Relaxed structures from a DFT study of amorphous Ir65Al35; melt-quenched

They can include metastable forms, forms that only their symmetry keeps from distorting, and reference structures, such as a clean host or a free molecule. Many lattices were held, and may come from another functional. Learned potentials proposed many of the starting structures, and made any amorphous part.

A cell of the glass (49 Al and 91 Ir atoms), relaxed in PBEsol with its volume free:
140
Lattice="12.6392 0 0 0 12.6392 0 0 0 12.6392" pbc="T T T"
Ir 4.785 3.068 0.001
Ir 4.218 5.695 0.094
Ir 0.155 2.74 0.198
Al 2.069 4.278 0.379
Ir 10.042 9.168 0.392
Ir 9.417 5.153 0.51
Ir 7.382 10.12 0.556
Ir 4.281 0.483 0.729
Ir 10.111 2.663 0.767
Ir 9.294 11.903 0.895
Al 1.874 0.977 1.077
Ir 1.033 11.254 1.087
Ir 0.629 6.626 1.184
Ir 4.812 10.451 1.188
Al 12.425 8.917 1.348
Ir 5.93 7.464 1.397
Ir 11.794 0.677 1.546
Ir 7.352 3.064 1.465
Ir 2.449 9.104 1.659
Ir 6.859 12.571 1.818
Al 10.645 6.904 1.912
Ir 11.617 4.43 1.996
Al 5.514 4.938 1.993
Al 3.07 6.667 1.979
Al 7.998 6.178 2.261
Al 5.189 2.203 2.368
Ir 11.141 10.828 2.351
Al 9.083 1.209 2.47
Ir 3.24 4.061 2.525
Al 8.646 9.131 2.485
Ir 0.93 2.632 2.688
Ir 9.262 3.768 3.091
Ir 3.12 11.228 3.081
Ir 4.464 8.688 3.156
Al 0.951 5.302 3.293
Al 0.91 12.453 3.337
Ir 6.515 10.292 3.359
Ir 8.854 11.52 3.511
Ir 3.122 1.421 3.633
Ir 0.729 9.896 3.586
Al 5.227 12.503 3.595
Al 11.264 2.555 3.78
Ir 6.862 4.597 3.927
Ir 12.194 7.468 3.918
Ir 4.485 6.092 4.048
Ir 11.155 0.107 4.149
Ir 7.141 2.009 4.081
Ir 6.768 7.542 4.056
Ir 9.482 7.519 4.112
Ir 2.175 7.628 4.134
Ir 11.037 5.165 4.534
Al 10.95 9.589 4.551
Ir 4.677 3.396 4.697
Ir 2.015 3.665 4.872
Ir 0.599 1.516 5.092
Al 9.084 0.852 5.198
Al 8.688 5.37 5.26
Al 8.237 9.474 5.283
Al 2.522 9.862 5.372
Ir 4.716 8.322 5.636
Ir 2.772 12.293 5.617
Al 4.942 10.911 5.69
Ir 7.262 11.743 5.686
Ir 5.342 1.005 5.807
Ir 0.698 5.957 5.783
Ir 0.094 11.573 5.872
Al 6.029 5.981 6.024
Ir 9.445 3.157 6.088
Al 12.181 3.607 6.119
Ir 9.98 11.228 6.061
Al 3.272 5.379 6.18
Ir 0.266 8.88 6.214
Ir 10.924 7.226 6.345
Ir 6.756 3.562 6.436
Al 3.244 2.225 6.458
Ir 8.173 7.359 6.625
Ir 11.224 1.074 6.74
Ir 2.494 7.622 6.783
Ir 6.474 9.455 7.193
Ir 7.787 1.253 7.276
Ir 1.241 0.926 7.521
Ir 1.529 3.904 7.628
Ir 9.616 5.416 7.696
Ir 3.833 9.703 7.712
Al 11.491 10.146 7.827
Al 3.605 12.495 7.943
Ir 4.787 7.173 8.007
Ir 1.448 10.857 7.976
Ir 5.985 12.089 8.006
Al 5.511 2.099 8.133
Ir 4.519 4.496 8.143
Al 12.368 5.543 8.205
Ir 9.162 9.33 8.235
Ir 11.009 3.24 8.261
Al 8.727 11.724 8.258
Ir 6.931 5.52 8.357
Ir 8.386 3.371 8.694
Al 1.06 8.413 8.72
Al 12.022 0.084 8.912
Al 10.506 7.424 8.9
Ir 3.212 2.276 8.958
Ir 2.412 6.177 9.015
Al 7.158 7.892 9.052
Ir 9.698 1.115 9.283
Al 0.702 2.231 9.532
Ir 6.872 10.31 9.627
Al 7.236 1.045 9.794
Al 3.69 8.407 9.924
Ir 4.409 10.958 9.943
Ir 10.763 11.093 10.132
Ir 2.399 12.598 10.088
Ir 6.137 3.469 10.238
Ir 10.452 5.037 10.188
Ir 12.51 6.881 10.327
Al 0.772 10.77 10.361
Al 8.121 5.646 10.515
Ir 1.029 4.377 10.554
Ir 3.653 4.401 10.583
Ir 5.584 6.504 10.591
Ir 4.836 1.076 10.761
Ir 11.25 2.688 10.807
Al 8.847 9.36 10.803
Al 11.665 9.023 11.053
Ir 8.294 11.889 11.121
Ir 8.514 3.162 11.385
Ir 0.162 0.424 11.46
Al 2.147 6.581 11.503
Al 6.034 8.89 11.459
Ir 2.463 2.136 11.558
Al 10.186 0.739 11.768
Al 10.306 7.001 11.775
Ir 1.31 8.925 11.911
Al 5.865 11.671 11.864
Al 2.999 11.007 12.125
Al 11.979 5.035 12.262
Ir 7.955 7.475 12.332
Ir 3.935 8.224 12.349
Al 6.871 1.429 12.37
Ir 6.797 5.042 12.507
Al 11.523 11.214 12.536

A cell of the glass (49 Al and 91 Ir atoms), relaxed in PBEsol with its volume free:
140
Lattice="12.6486 0 0 0 12.6486 0 0 0 12.6486" pbc="T T T"
Ir 9.625 12.007 0.048
Al 8.737 4.593 0.134
Ir 10.996 6.879 0.058
Al 1.18 8.242 0.057
Ir 5.554 10.036 0.112
Al 10.613 1.674 0.189
Al 2.918 11.251 0.227
Ir 3.813 7.875 0.293
Ir 8.155 9.775 0.303
Ir 1.295 3.784 0.358
Al 0.426 12.55 0.626
Al 5.519 5.731 0.796
Ir 8.184 6.966 0.838
Ir 11.569 10.656 1.269
Al 0.22 5.788 1.388
Al 10.063 8.614 1.547
Al 6.673 2.814 1.619
Al 5.378 12.471 1.56
Ir 1.355 10.265 1.841
Al 3.584 2.556 1.935
Ir 5.883 8.011 1.903
Al 8.307 0.353 1.973
Ir 3.059 5.44 1.96
Ir 1.024 1.689 2.066
Ir 9.393 3.01 2.098
Al 10.03 5.662 2.121
Ir 4.045 10.051 2.22
Al 11.781 3.296 2.259
Ir 12.483 8.041 2.406
Ir 11.045 0.391 2.476
Al 2.583 8.071 2.495
Ir 6.737 10.486 2.481
Ir 2.945 12.494 2.501
Ir 9.383 10.875 2.657
Ir 5.272 4.36 2.936
Al 7.106 6.063 2.895
Ir 1.322 4.053 3.139
Ir 8.281 8.404 3.365
Ir 5.424 1.623 3.491
Ir 12.034 10.606 3.734
Ir 11.788 5.52 3.85
Ir 4.352 6.648 3.942
Ir 7.545 3.454 3.992
Ir 1.586 6.471 4.054
Al 5.333 8.912 4.128
Al 4.78 11.726 4.114
Ir 7.271 12.432 4.117
Al 0.848 12.607 4.096
Al 9.292 1.276 4.239
Ir 2.671 2.061 4.21
Al 10.611 7.819 4.183
Ir 2.162 10.337 4.238
Al 10.21 3.683 4.466
Ir 8.916 5.87 4.51
Ir 12.479 2.144 4.635
Al 3.925 4.137 5.012
Ir 0.291 8.572 5.099
Ir 9.715 10.151 5.128
Ir 6.365 5.586 5.29
Ir 11.092 12.476 5.301
Al 2.786 8.181 5.404
Ir 7.138 10.009 5.371
Ir 1.471 4.068 5.677
Ir 2.89 12.417 5.745
Al 4.546 1.681 5.942
Ir 7.07 1.842 5.911
Al 8.083 7.71 6.074
Ir 4.237 10.175 6.116
Al 10.594 5.592 6.303
Ir 10.349 2.205 6.436
Ir 0.305 6.261 6.432
Ir 5.223 7.658 6.351
Ir 8.616 12.363 6.384
Ir 3.074 5.951 6.51
Ir 5.891 12.14 6.51
Al 1.799 1.796 6.59
Ir 8.285 4.179 6.579
Al 11.704 10.419 6.613
Ir 10.711 8.075 6.714
Ir 1.644 10.24 6.799
Ir 5.404 3.961 7.073
Al 12.397 3.427 7.279
Al 12.187 0.459 7.407
Ir 8.765 9.943 7.588
Al 6.2 9.66 7.658
Ir 6.806 6.208 7.867
Al 0.621 8.319 7.893
Ir 3.212 8.432 7.868
Ir 2.896 3.548 8.05
Ir 5.69 1.537 8.215
Ir 8.454 1.858 8.218
Ir 1.946 12.318 8.191
Ir 9.304 6.382 8.325
Al 10.034 3.909 8.437
Al 10.064 11.886 8.504
Al 4.422 11.74 8.589
Al 1.465 5.506 8.669
Al 4.215 5.695 8.659
Al 7.295 12.146 8.655
Ir 11.81 6.522 8.853
Ir 0.953 1.892 9.014
Al 7.22 3.96 8.989
Ir 12.321 10.896 8.985
Ir 5.222 7.812 9.302
Ir 7.724 8.288 9.325
Ir 10.412 8.779 9.263
Ir 10.994 1.616 9.363
Ir 2.068 10.084 9.559
Ir 3.504 1.322 9.654
Ir 4.879 3.551 9.848
Ir 12.207 3.982 9.796
Ir 6.153 10.352 10.059
Ir 2.603 7.38 10.244
Ir 8.897 0.475 10.393
Al 6.687 1.653 10.416
Ir 0.117 8.428 10.381
Ir 8.739 10.509 10.411
Ir 9.061 3.2 10.62
Al 2.263 3.389 10.622
Al 10.256 5.537 10.645
Ir 7.732 5.884 10.591
Al 1.658 12.53 10.7
Al 3.959 9.388 10.917
Al 11.436 12.3 10.967
Ir 4.907 5.917 11.088
Ir 4.388 12.004 11.146
Ir 0.387 5.955 11.263
Al 9.128 7.873 11.341
Ir 0.103 1.908 11.55
Al 6.427 7.926 11.711
Ir 10.758 9.649 11.774
Ir 0.624 10.577 11.773
Ir 6.563 3.848 11.888
Ir 6.967 12.081 11.977
Al 2.625 5.831 12.208
Ir 5.278 1.504 12.413
Ir 4.002 3.779 12.449
Ir 2.67 1.285 12.542
Ir 11.258 4.08 12.48
Ir 8.077 1.693 12.637

A cell of the glass (49 Al and 91 Ir atoms), relaxed in PBEsol with its volume free:
140
Lattice="12.6692 0 0 0 12.6692 0 0 0 12.6692" pbc="T T T"
Ir 11.69 5.628 0.175
Ir 1.574 6.488 0.164
Al 7.206 10.859 0.161
Al 5.988 5.643 0.367
Ir 12.555 12.136 0.448
Ir 9.869 11.085 0.498
Ir 4.393 11.215 0.466
Al 11.034 8.815 0.594
Ir 7.349 7.688 0.703
Ir 10.552 1.191 0.851
Ir 0.397 2.037 0.878
Al 2.782 2.95 0.928
Ir 6.127 0.559 1.041
Al 10.235 3.837 1.009
Ir 8.023 2.776 1.178
Al 4.573 7.985 1.328
Al 2.219 0.266 1.392
Ir 3.598 5.295 1.435
Al 1.792 10.092 1.548
Al 5.617 3.292 1.606
Ir 9.772 6.918 1.628
Ir 0.921 4.502 1.915
Ir 12.515 7.316 2.038
Al 8.731 9.426 2.049
Al 8.264 12.409 2.043
Ir 6.124 9.685 2.144
Ir 7.509 5.418 2.263
Ir 12.073 10.306 2.322
Ir 2.406 7.649 2.367
Ir 4.155 1.565 2.607
Ir 11.968 0.228 2.948
Ir 11.626 2.941 2.898
Al 4.821 11.86 2.886
Ir 1.505 1.947 3.24
Ir 9.549 1.355 3.282
Al 5.083 5.493 3.326
Al 11.3 5.543 3.314
Al 6.989 7.57 3.308
Ir 6.83 1.689 3.363
Ir 9.213 3.915 3.364
Al 2.879 4.039 3.542
Ir 3.541 9.753 3.451
Ir 9.85 11.211 3.555
Ir 1.749 11.746 3.555
Al 10.774 8.48 3.821
Ir 7.026 11.448 4.046
Ir 1.241 6.131 4.13
Ir 0.637 8.753 4.191
Ir 6.89 4.211 4.433
Ir 9.129 6.51 4.424
Al 3.743 7.56 4.613
Ir 8.405 9.203 4.612
Al 0.327 3.812 4.694
Ir 4.753 2.894 4.814
Al 3.2 0.667 4.904
Ir 5.793 9.161 4.933
Ir 12.18 11.049 4.906
Al 11.004 1.864 5.176
Al 8.841 0.025 5.387
Ir 0.629 0.715 5.43
Al 6.024 0.659 5.394
Ir 8.51 2.502 5.467
Ir 5.957 6.449 5.456
Ir 4.601 11.367 5.51
Ir 10.616 4.366 5.556
Ir 3.414 5.24 5.714
Al 2.361 10.101 5.651
Ir 11.873 6.856 5.766
Ir 2.25 2.756 5.882
Ir 1.806 7.55 6.225
Ir 9.986 10.517 6.241
Al 8.259 5.204 6.378
Al 9.73 7.964 6.587
Ir 7.29 10.849 6.602
Ir 1.014 5.018 6.795
Al 12.222 9.191 6.759
Ir 11.236 12.661 6.824
Al 5.482 4.068 6.933
Ir 7.249 8.168 6.941
Ir 4.287 1.442 7.177
Ir 12.23 2.757 7.173
Ir 0.83 11.362 7.199
Ir 6.913 1.762 7.363
Al 4.856 7.296 7.48
Ir 5.092 9.79 7.584
Ir 9.593 1.801 7.693
Al 10.994 5.278 7.775
Ir 3.29 11.688 7.786
Ir 1.758 1.408 8.109
Ir 3.121 3.787 8.053
Ir 2.473 9.156 8.069
Al 8.713 12.211 8.091
Ir 6.756 5.673 8.334
Ir 2.791 6.354 8.341
Al 0.403 6.931 8.377
Al 5.823 12.319 8.368
Ir 8.988 9.708 8.583
Al 8.016 3.513 8.687
Al 11.184 11.197 8.871
Ir 10.814 7.591 8.979
Al 0.802 3.764 9.144
Al 8.296 7.448 9.136
Ir 11.985 0.966 9.191
Ir 0.244 9.434 9.231
Ir 5.437 2.912 9.323
Al 10.667 3.141 9.414
Al 6.588 9.823 9.546
Al 1.259 11.887 9.572
Ir 3.769 0.527 9.799
Ir 7.668 1.119 9.755
Al 4.517 5.302 9.751
Ir 9.317 5.297 9.772
Ir 4.367 8.27 9.763
Ir 11.96 5.374 10.231
Al 3.93 10.654 10.203
Ir 2.756 2.836 10.438
Al 2.094 7.394 10.429
Ir 8.822 11.49 10.533
Al 6.834 4.501 10.791
Ir 10.688 9.651 10.829
Ir 6.553 6.962 10.852
Ir 6.051 12.055 10.941
Al 10.924 0.111 11.231
Al 0.919 1.313 11.18
Ir 8.745 3.007 11.264
Ir 12.508 7.766 11.348
Ir 8.179 9.056 11.283
Ir 9.968 7.211 11.528
Al 6.21 2.033 11.674
Ir 11.508 3.058 11.677
Al 0.401 10.154 11.685
Al 1.11 4.206 11.832
Ir 2.247 11.761 11.787
Ir 4.073 6.702 11.854
Ir 4.543 3.908 11.952
Ir 5.531 9.149 11.978
Ir 8.365 0.604 12.262
Ir 2.791 9.033 12.271
Ir 3.897 1.127 12.373
Ir 8.581 5.329 12.498
